Relaxed structures: Fd-3m ZnGa2O4(111) on Pmc21 ScAlN2(100) [wurtzite (11-20)]

2 cells of ZnGa2O4(111) on 2 of ScAlN2(100), with [1-10] along [010]; the film is strained by +0.5% and −3.2% in the plane and +1.0% along its normal. The learned potential PET-MAD placed the film on the substrate, for up to three pairs of terminations. DFT then relaxed up to 6 Å on each side of the interface, with the rest of the substrate held and the rest of the film rigid, and the same atoms of each slab alone.

The interface (24 Al, 32 Ga, 48 N, 64 O, 24 Sc and 16 Zn atoms), relaxed in r2SCAN+rVV10:
208
Lattice="0 5.9155 0 -9.8678 0 0 0 0 51.84" pbc="T T F"
N -7.95 2.082 6.734
N -3.016 2.082 6.734
N -5.483 3.836 6.734
N -0.549 3.836 6.734
Al -9.702 2.229 7.043
Al -4.768 2.229 7.043
Al -7.235 3.689 7.043
Al -2.301 3.689 7.043
Sc -7.413 1.004 8.351
Sc -2.479 1.004 8.351
N -5.269 1.103 8.438
N -0.335 1.103 8.438
N -7.736 4.816 8.438
N -2.802 4.816 8.438
Sc -4.945 4.914 8.352
Sc -0.011 4.914 8.352
N -7.897 2.114 10.041
N -2.963 2.114 10.041
N -5.431 3.802 10.04
N -0.497 3.802 10.04
Al -9.78 2.025 10.092
Al -4.846 2.025 10.092
Al -7.314 3.891 10.092
Al -2.38 3.891 10.092
Sc -7.404 1.038 11.72
Sc -2.47 1.038 11.72
N -5.242 1.085 11.72
N -0.308 1.085 11.72
N -7.709 4.83 11.72
N -2.775 4.83 11.72
Sc -4.937 4.878 11.72
Sc -0.003 4.878 11.72
Al -9.776 2.013 13.38
Al -4.842 2.013 13.38
N -7.898 2.132 13.38
N -2.964 2.132 13.38
N -5.431 3.784 13.38
N -0.497 3.784 13.38
Al -7.309 3.903 13.38
Al -2.375 3.903 13.38
Sc -7.404 1.038 15.041
Sc -2.47 1.038 15.041
N -5.242 1.085 15.041
N -0.308 1.085 15.041
N -7.709 4.83 15.041
N -2.775 4.83 15.041
Sc -4.937 4.878 15.041
Sc -0.003 4.878 15.041
Al -9.776 2.013 16.702
Al -4.842 2.013 16.702
N -7.898 2.132 16.702
N -2.964 2.132 16.702
N -5.431 3.784 16.702
N -0.497 3.784 16.702
Al -7.309 3.903 16.702
Al -2.375 3.903 16.702
Sc -7.404 1.038 18.363
Sc -2.47 1.038 18.363
N -5.242 1.085 18.363
N -0.308 1.085 18.363
N -7.709 4.83 18.363
N -2.775 4.83 18.363
Sc -4.937 4.878 18.363
Sc -0.003 4.878 18.363
Al -9.776 2.013 20.024
Al -4.842 2.013 20.024
N -7.898 2.132 20.024
N -2.964 2.132 20.024
N -5.431 3.784 20.024
N -0.497 3.784 20.024
Al -7.309 3.903 20.024
Al -2.375 3.903 20.024
N -5.211 1.066 21.65
N -0.402 1.074 21.592
N -7.802 4.834 21.594
Sc -7.405 0.998 21.671
Sc -2.529 1.061 21.748
N -2.738 4.823 21.679
Sc -4.882 4.868 21.686
Sc -0.112 4.87 21.775
Al -9.831 1.967 23.202
Al -7.359 3.881 23.168
Al -4.876 2.018 23.268
N -7.978 2.138 23.271
N -5.479 3.776 23.312
Al -2.449 3.953 23.418
N -0.563 3.718 23.535
N -2.999 2.134 23.556
N -0.176 0.71 24.605
N -5.644 1.099 24.715
N -7.632 4.94 24.675
N -3.144 5.144 24.695
Sc -7.854 0.997 24.988
Sc -5.449 4.943 25.012
Sc -2.079 1.02 25.114
Sc -9.626 4.649 25.244
Ga -4.796 1.746 26.154
Zn -2.949 4.619 26.497
O -8.683 0.282 27.138
O -8.797 3.49 27.092
O -1.171 4.806 27.134
O -1.369 1.815 27.244
O -3.897 3.082 27.161
O -3.818 0.476 27.254
O -6.093 4.779 27.327
O -6.151 1.823 27.465
Zn -8.012 1.934 27.739
Ga -0.477 0.33 28.21
Ga -0.517 3.362 28.226
Ga -7.858 4.813 28.187
Ga -2.9 1.79 28.413
Ga -5.351 0.302 28.482
Ga -5.368 3.329 28.467
O -9.504 4.806 29.314
O -9.56 1.848 29.379
O -6.969 0.185 29.546
O -1.968 0.488 29.534
O -4.532 1.826 29.465
O -1.998 3.16 29.505
O -6.997 3.45 29.517
O -4.652 4.763 29.577
Zn -2.807 4.785 30.233
Zn -7.801 1.809 30.292
Ga -1.207 1.825 30.773
Ga -6.202 4.775 30.811
Zn -9.472 4.784 31.293
Zn -4.532 1.824 31.426
O -5.396 0.203 32.044
O -0.461 0.487 32.046
O -0.462 3.161 32.044
O -5.394 3.445 32.046
O -2.723 1.826 32.063
O -7.657 4.784 32.063
O -7.78 1.826 32.164
O -2.846 4.784 32.164
Ga -6.972 0.348 33.211
Ga -2.041 0.346 33.211
Ga -9.441 1.824 33.21
Ga -6.975 3.304 33.211
Ga -2.038 3.305 33.211
Ga -4.507 4.782 33.21
O -1.234 1.825 34.256
O -6.168 4.782 34.256
O -3.62 0.206 34.375
O -8.55 0.487 34.377
O -6.291 1.825 34.359
O -8.554 3.164 34.375
O -3.616 3.445 34.377
O -1.357 4.783 34.359
Zn -4.479 1.825 35.053
Zn -9.413 4.783 35.053
Ga -7.797 1.825 35.636
Ga -2.863 4.783 35.636
Zn -1.245 1.825 36.219
Zn -6.179 4.783 36.219
O -2.107 0.203 36.896
O -7.039 0.487 36.897
O -9.301 1.826 36.914
O -7.04 3.161 36.896
O -2.105 3.445 36.897
O -4.367 4.784 36.914
O -4.491 1.826 37.016
O -9.425 4.784 37.016
Ga -8.62 0.346 38.062
Ga -3.683 0.348 38.062
Ga -6.151 1.824 38.062
Ga -8.617 3.305 38.062
Ga -3.686 3.304 38.062
Ga -1.217 4.782 38.062
O -7.812 1.825 39.107
O -2.878 4.782 39.107
O -0.331 0.206 39.226
O -5.261 0.487 39.228
O -3.002 1.825 39.211
O -5.265 3.164 39.226
O -0.327 3.445 39.228
O -7.936 4.783 39.211
Zn -6.125 4.784 39.924
Zn -1.186 1.826 39.97
Ga -4.456 1.827 40.491
Ga -9.455 4.785 40.501
Zn -7.836 1.827 41.037
Zn -2.803 4.785 41.063
O -8.609 0.206 41.705
O -3.713 0.474 41.712
O -3.713 3.179 41.71
O -8.608 3.446 41.707
O -6.022 1.827 41.775
O -1.025 4.783 41.774
O -1.161 1.826 41.892
O -6.08 4.785 41.993
Ga -7.821 4.785 42.83
Ga -5.213 0.403 42.88
Ga -5.211 3.251 42.879
Ga -0.349 0.357 43.024
Ga -0.347 3.296 43.024
Ga -2.76 1.826 43.062
O -4.494 1.827 43.907
O -9.326 4.786 43.914
O -9.465 1.826 43.966
O -1.926 0.481 44.058
O -1.923 3.168 44.059
O -6.803 0.232 44.225
O -6.802 3.423 44.223
O -4.522 4.783 44.172
Zn -7.748 1.828 44.373
Zn -2.612 4.781 44.391
Ga -6.052 4.785 45.125

The strained slab of Fd-3m ZnGa2O4(111) alone (32 Ga, 64 O and 16 Zn atoms), relaxed in r2SCAN+rVV10:
112
Lattice="0 5.9155 0 -9.8678 0 0 0 0 32" pbc="T T F"
Ga -4.617 1.821 6.535
Zn -2.893 4.779 7.227
Zn -8.063 1.821 7.266
O -3.855 0.446 7.38
O -3.855 3.195 7.379
O -6.153 1.821 7.453
O -8.741 0.204 7.585
O -8.74 3.438 7.586
O -1.334 1.821 7.719
O -6.172 4.778 7.721
O -1.189 4.779 7.682
Ga -0.446 0.332 8.631
Ga -0.446 3.31 8.631
Ga -7.902 4.779 8.592
Ga -5.448 0.279 8.758
Ga -2.831 1.821 8.818
Ga -5.448 3.362 8.758
O -4.579 1.821 9.626
O -9.499 4.779 9.755
O -6.947 0.215 9.923
O -2.049 0.483 9.932
O -9.636 1.821 9.867
O -2.049 3.16 9.932
O -6.947 3.427 9.924
O -4.637 4.779 9.858
Zn -7.857 1.821 10.583
Zn -2.828 4.779 10.609
Ga -1.207 1.821 11.15
Ga -6.209 4.779 11.157
Zn -4.541 1.821 11.731
Zn -9.482 4.779 11.685
O -5.403 0.2 12.41
O -0.468 0.484 12.411
O -2.73 1.824 12.428
O -0.469 3.158 12.41
O -5.402 3.442 12.411
O -7.664 4.781 12.428
O -7.787 1.823 12.53
O -2.853 4.781 12.53
Ga -6.979 0.345 13.576
Ga -2.049 0.343 13.576
Ga -9.448 1.821 13.576
Ga -6.983 3.301 13.576
Ga -2.046 3.303 13.576
Ga -4.514 4.779 13.576
O -1.241 1.822 14.621
O -6.175 4.78 14.621
O -3.628 0.203 14.74
O -8.557 0.484 14.742
O -6.298 1.822 14.725
O -8.562 3.161 14.74
O -3.624 3.442 14.742
O -1.364 4.78 14.725
Zn -4.487 1.823 15.418
Zn -9.421 4.78 15.418
Ga -7.804 1.823 16.001
Ga -2.87 4.78 16.001
Zn -1.252 1.822 16.585
Zn -6.186 4.78 16.585
O -2.114 0.2 17.261
O -7.046 0.484 17.262
O -9.309 1.824 17.28
O -7.048 3.158 17.261
O -2.112 3.442 17.262
O -4.375 4.781 17.28
O -4.498 1.823 17.381
O -9.432 4.781 17.381
Ga -8.627 0.343 18.427
Ga -3.69 0.345 18.428
Ga -6.159 1.821 18.427
Ga -8.624 3.303 18.428
Ga -3.693 3.301 18.427
Ga -1.225 4.779 18.427
O -7.82 1.822 19.473
O -2.886 4.78 19.473
O -0.339 0.203 19.592
O -5.268 0.484 19.593
O -3.009 1.822 19.576
O -5.272 3.161 19.592
O -0.334 3.442 19.593
O -7.943 4.78 19.576
Zn -1.193 1.823 20.336
Zn -6.133 4.781 20.289
Ga -4.463 1.824 20.856
Ga -9.462 4.782 20.867
Zn -7.843 1.824 21.403
Zn -2.811 4.783 21.429
O -8.616 0.203 22.071
O -3.72 0.471 22.078
O -6.029 1.824 22.14
O -3.72 3.176 22.076
O -8.616 3.443 22.073
O -1.032 4.78 22.139
O -1.168 1.823 22.258
O -6.087 4.782 22.358
Ga -5.22 0.401 23.245
Ga -5.218 3.248 23.245
Ga -7.828 4.782 23.195
Ga -0.356 0.354 23.39
Ga -2.767 1.823 23.427
Ga -0.355 3.293 23.39
O -9.473 1.823 24.331
O -4.502 1.824 24.273
O -9.333 4.783 24.279
O -1.933 0.479 24.424
O -1.93 3.165 24.424
O -4.529 4.78 24.537
O -6.81 0.229 24.59
O -6.809 3.421 24.589
Zn -7.755 1.826 24.738
Zn -2.619 4.778 24.757
Ga -6.059 4.782 25.491

The interface (24 Al, 32 Ga, 48 N, 64 O, 24 Sc and 16 Zn atoms), relaxed in r2SCAN+rVV10:
208
Lattice="0 5.9155 0 -9.8678 0 0 0 0 51.84" pbc="T T F"
Sc -7.434 1.011 6.585
Sc -2.5 1.011 6.585
Sc -4.967 4.91 6.586
Sc -0.033 4.91 6.586
N -5.326 0.983 6.72
N -0.392 0.983 6.72
N -7.79 4.938 6.721
N -2.856 4.938 6.721
N -7.916 2.125 8.222
N -2.982 2.125 8.222
N -5.446 3.794 8.223
N -0.512 3.794 8.223
Al -9.816 1.985 8.265
Al -4.882 1.985 8.265
Al -7.347 3.933 8.264
Al -2.413 3.933 8.264
Sc -7.414 1.039 9.925
Sc -2.48 1.039 9.925
Sc -4.944 4.878 9.927
Sc -0.01 4.878 9.927
N -5.247 1.086 9.951
N -0.313 1.086 9.951
N -7.714 4.832 9.952
N -2.78 4.832 9.952
Al -9.776 2.013 11.589
Al -4.842 2.013 11.589
N -7.898 2.132 11.589
N -2.964 2.132 11.589
N -5.431 3.784 11.589
N -0.497 3.784 11.589
Al -7.309 3.903 11.589
Al -2.375 3.903 11.589
Sc -7.404 1.038 13.25
Sc -2.47 1.038 13.25
N -5.242 1.085 13.25
N -0.308 1.085 13.25
N -7.709 4.83 13.25
N -2.775 4.83 13.25
Sc -4.937 4.878 13.25
Sc -0.003 4.878 13.25
Al -9.776 2.013 14.911
Al -4.842 2.013 14.911
N -7.898 2.132 14.911
N -2.964 2.132 14.911
N -5.431 3.784 14.911
N -0.497 3.784 14.911
Al -7.309 3.903 14.911
Al -2.375 3.903 14.911
Sc -7.404 1.038 16.572
Sc -2.47 1.038 16.572
N -5.242 1.085 16.572
N -0.308 1.085 16.572
N -7.709 4.83 16.572
N -2.775 4.83 16.572
Sc -4.937 4.878 16.572
Sc -0.003 4.878 16.572
Al -9.776 2.013 18.233
Al -4.842 2.013 18.233
N -7.898 2.132 18.233
N -2.964 2.132 18.233
N -5.431 3.784 18.233
N -0.497 3.784 18.233
Al -7.309 3.903 18.233
Al -2.375 3.903 18.233
Sc -7.404 1.038 19.893
Sc -2.47 1.038 19.893
N -5.242 1.085 19.893
N -0.308 1.085 19.893
N -7.709 4.83 19.893
N -2.775 4.83 19.893
Sc -4.937 4.878 19.893
Sc -0.003 4.878 19.893
Al -9.787 2.022 21.513
Al -4.832 1.991 21.513
N -2.937 2.124 21.546
N -5.466 3.74 21.529
Al -2.378 3.893 21.495
N -7.904 2.094 21.626
N -0.453 3.838 21.606
Al -7.311 3.879 21.567
N -5.162 0.914 23.021
N -0.452 1.113 23.114
N -2.976 4.752 23.061
Sc -9.705 5.057 23.168
Sc -2.803 0.917 23.252
Sc -5.113 4.76 23.278
Sc -7.165 1.139 23.362
N -7.567 4.909 23.376
Al -9.784 2.292 24.37
Al -2.526 3.605 24.361
N -0.72 3.914 24.663
N -2.937 1.98 24.944
N -8.071 2.326 24.946
N -5.199 3.71 25.124
Al -7.034 3.856 25.353
Al -4.446 2.12 25.964
Ga -0.564 4.541 26.353
Zn -4.065 4.732 26.593
Zn -8.629 1.634 26.722
O -4.636 0.566 27.065
O -7.108 4.539 27.165
O -9.592 0.027 27.257
O -2.125 4.673 27.342
O -9.601 3.254 27.45
O -6.934 1.707 27.494
O -4.489 3.059 27.539
O -2.073 1.689 27.622
Ga -6.188 0.246 28.358
Ga -1.312 0.226 28.537
Ga -6.181 3.115 28.48
Ga -8.639 4.603 28.505
Ga -3.695 1.684 28.627
Ga -1.305 3.115 28.612
O -5.513 4.68 29.493
O -0.468 4.658 29.516
O -7.757 0.023 29.589
O -5.367 1.629 29.562
O -2.852 0.317 29.738
O -0.522 1.65 29.712
O -7.736 3.321 29.673
O -2.821 3.02 29.805
Zn -8.563 1.661 30.343
Zn -3.739 4.629 30.36
Ga -6.965 4.654 30.908
Ga -2.021 1.659 30.975
Zn -5.33 1.672 31.523
Zn -0.409 4.63 31.511
O -6.193 0.052 32.185
O -1.257 0.335 32.186
O -3.519 1.675 32.204
O -1.259 3.009 32.185
O -6.191 3.293 32.186
O -8.453 4.633 32.204
O -8.577 1.675 32.305
O -3.643 4.632 32.305
Ga -7.769 0.196 33.351
Ga -2.838 0.195 33.351
Ga -0.37 1.673 33.351
Ga -7.772 3.152 33.351
Ga -2.835 3.154 33.351
Ga -5.303 4.631 33.351
O -2.03 1.673 34.397
O -6.964 4.631 34.397
O -4.417 0.054 34.516
O -9.347 0.336 34.517
O -7.088 1.674 34.5
O -9.351 3.012 34.516
O -4.413 3.293 34.517
O -2.154 4.631 34.5
Zn -5.276 1.674 35.193
Zn -0.342 4.632 35.193
Ga -8.594 1.674 35.776
Ga -3.66 4.632 35.776
Zn -2.042 1.673 36.36
Zn -6.976 4.631 36.36
O -2.903 0.052 37.036
O -7.836 0.335 37.038
O -7.837 3.009 37.036
O -2.902 3.293 37.038
O -0.23 1.675 37.055
O -5.164 4.633 37.055
O -5.287 1.675 37.157
O -0.353 4.632 37.157
Ga -9.417 0.195 38.203
Ga -4.48 0.196 38.203
Ga -6.948 1.673 38.202
Ga -9.414 3.154 38.203
Ga -4.483 3.152 38.203
Ga -2.014 4.631 38.202
O -8.609 1.673 39.248
O -3.675 4.631 39.248
O -1.128 0.054 39.367
O -6.058 0.336 39.369
O -3.798 1.674 39.352
O -6.062 3.012 39.367
O -1.124 3.293 39.369
O -8.732 4.631 39.352
Zn -1.988 1.674 40.065
Zn -6.916 4.632 40.111
Ga -5.318 1.675 40.642
Ga -0.319 4.633 40.632
Zn -8.534 1.676 41.204
Zn -3.699 4.633 41.178
O -4.471 0.337 41.848
O -4.472 3.012 41.846
O -9.444 0.07 41.851
O -6.756 1.674 41.915
O -9.443 3.28 41.853
O -1.885 4.633 41.915
O -6.892 4.632 42.033
O -1.943 1.676 42.133
Ga -1.073 0.142 43.02
Ga -3.684 1.675 42.97
Ga -1.075 3.21 43.02
Ga -6.078 0.186 43.165
Ga -6.079 3.163 43.165
Ga -8.49 4.632 43.203
O -0.357 4.633 44.048
O -5.189 1.676 44.054
O -5.328 4.632 44.106
O -7.653 0.059 44.2
O -7.656 3.288 44.199
O -0.385 1.674 44.313
O -2.665 0.314 44.364
O -2.666 3.038 44.366
Zn -8.343 1.672 44.532
Zn -3.611 4.635 44.514
Ga -1.915 1.676 45.266
